Relaxed structures from a DFT study of S on O's site next to interstitial F in HfO2 (P21/c); on the O site with 3 Hf at 2.04 to 2.14 Å

They can include metastable forms, forms that only their symmetry keeps from distorting, and reference structures, such as a clean host or a free molecule. Many lattices were held, and may come from another functional. Learned potentials proposed many of the starting structures, and made any amorphous part.

A supercell with the defect (1 F, 48 Hf, 95 O and 1 S atoms, charge +1), relaxed in r2SCAN:
145
Lattice="-4.2489 10.3633 -5.2169 4.2489 10.3633 5.2169 11.0918 -5.1816 -5.2374" pbc="T T T"
Hf 7.7 5.288 -8.896
O 6.156 6.513 -7.948
O 6.645 3.852 -7.739
O 6.56 9.132 -7.698
O 8.483 5.989 -7.068
O 8.482 11.302 -7.093
O 8.492 0.885 -7.047
O 3.37 6.08 -7.041
Hf 5.078 4.991 -6.746
Hf 5.044 10.149 -6.717
Hf 7.302 2.372 -6.318
Hf 2.172 7.559 -6.313
Hf 7.322 7.625 -6.292
O 9.034 -1.72 -6.028
O 3.888 3.504 -6.019
O 8.992 3.496 -5.997
O -1.233 8.673 -6.012
O 3.869 8.662 -5.997
O 8.921 8.882 -5.839
O 5.74 1.265 -5.359
O 10.807 1.3 -5.359
O 10.834 6.459 -5.387
O 0.729 11.617 -5.397
O 10.838 11.623 -5.352
O 10.995 -3.911 -5.32
O 0.617 6.431 -5.343
O 5.74 6.454 -5.339
O 5.735 11.62 -5.336
O 6.217 3.934 -5.127
O 1.089 9.099 -5.11
O 6.199 9.093 -5.098
F -1.781 11.302 -4.841
O 8.088 6.878 -4.47
O 8.059 12.046 -4.455
O 8.043 1.72 -4.434
O 2.938 6.869 -4.422
O 2.955 12.079 -4.435
Hf 4.654 2.801 -4.157
Hf -0.191 13.043 -4.221
Hf 9.779 -2.361 -4.127
Hf 9.731 2.855 -4.143
Hf -0.46 7.965 -4.135
Hf 4.662 7.956 -4.133
Hf 9.777 8.016 -4.128
Hf 4.666 13.17 -4.134
Hf 9.735 13.159 -4.144
Hf 6.864 0.212 -3.728
Hf 11.839 0.336 -3.732
Hf 1.759 5.383 -3.709
Hf 6.871 5.41 -3.718
Hf 11.985 5.403 -3.717
Hf 1.834 10.524 -3.72
Hf 6.875 10.565 -3.701
Hf 11.991 10.577 -3.713
Hf 6.876 15.771 -3.707
O 8.554 -0.897 -3.422
O 3.439 4.246 -3.368
O 8.569 4.322 -3.404
O 3.503 9.453 -3.396
O 3.462 14.658 -3.416
O 8.576 14.658 -3.408
O -1.699 9.336 -3.314
O 8.555 9.441 -3.338
S -2.274 13.108 -3.062
O 5.311 1.335 -2.763
O 0.276 11.601 -2.771
O 10.354 1.396 -2.723
O 0.196 6.483 -2.729
O 5.286 6.487 -2.719
O 10.434 6.522 -2.736
O 5.31 11.685 -2.733
O 10.422 11.697 -2.746
O 5.299 16.878 -2.732
O 5.766 -1.324 -2.501
O 0.681 3.818 -2.498
O 5.792 3.853 -2.522
O 10.906 3.88 -2.514
O 0.695 8.992 -2.509
O 5.801 9.011 -2.497
O 10.914 9.038 -2.511
O 0.617 14.188 -2.543
O 5.785 14.217 -2.51
O 2.564 0.997 -1.984
O 7.618 0.879 -1.849
O 2.5 6.022 -1.798
O 7.632 6.084 -1.835
O 12.764 6.079 -1.838
O 2.538 11.227 -1.814
O 7.639 11.268 -1.846
O 2.501 16.424 -1.826
Hf 4.189 -0.208 -1.555
Hf 4.216 4.946 -1.523
Hf -0.899 4.966 -1.525
Hf 9.348 4.992 -1.531
Hf -0.862 10.101 -1.523
Hf 4.24 10.134 -1.517
Hf 9.328 10.142 -1.525
Hf 4.221 15.324 -1.534
Hf -0.895 15.386 -1.478
Hf 1.327 2.381 -1.16
Hf 6.507 2.389 -1.16
Hf 11.536 2.395 -1.099
Hf 1.336 7.544 -1.1
Hf 6.438 7.551 -1.09
Hf 11.569 7.559 -1.1
Hf 1.331 12.717 -1.11
Hf 6.446 12.74 -1.113
Hf 1.33 17.922 -1.095
O 8.192 3.471 -0.821
O 13.251 3.491 -0.807
O 3.038 8.638 -0.803
O 8.133 8.669 -0.776
O 3.025 13.833 -0.813
O 3.048 3.397 -0.699
O 4.859 6.427 -0.113
O 9.996 6.451 -0.122
O 4.871 11.622 -0.126
O 5.431 3.942 0.073
O 10.481 3.934 0.107
O 0.236 3.973 0.107
O 0.247 9.116 0.107
O 5.345 9.091 0.106
O 10.471 9.101 0.097
O 0.256 14.291 0.095
O 5.345 14.282 0.106
O 0.222 19.441 0.116
O 7.216 12.044 0.718
O 2.057 6.89 0.791
O 7.193 6.885 0.788
O 12.338 6.875 0.771
O 2.069 12.07 0.775
O 2.082 17.223 0.766
Hf 3.779 7.985 1.084
Hf 8.903 7.992 1.081
Hf 3.776 13.164 1.066
Hf 6.018 5.414 1.515
Hf 6.007 10.59 1.475
O 2.479 4.347 1.766
O 2.603 9.481 1.817
O 7.695 9.46 1.811
O 2.609 14.655 1.816
O 4.418 6.501 2.49
O 4.427 11.688 2.483
O 4.924 9.031 2.72
Hf 3.361 10.144 3.693
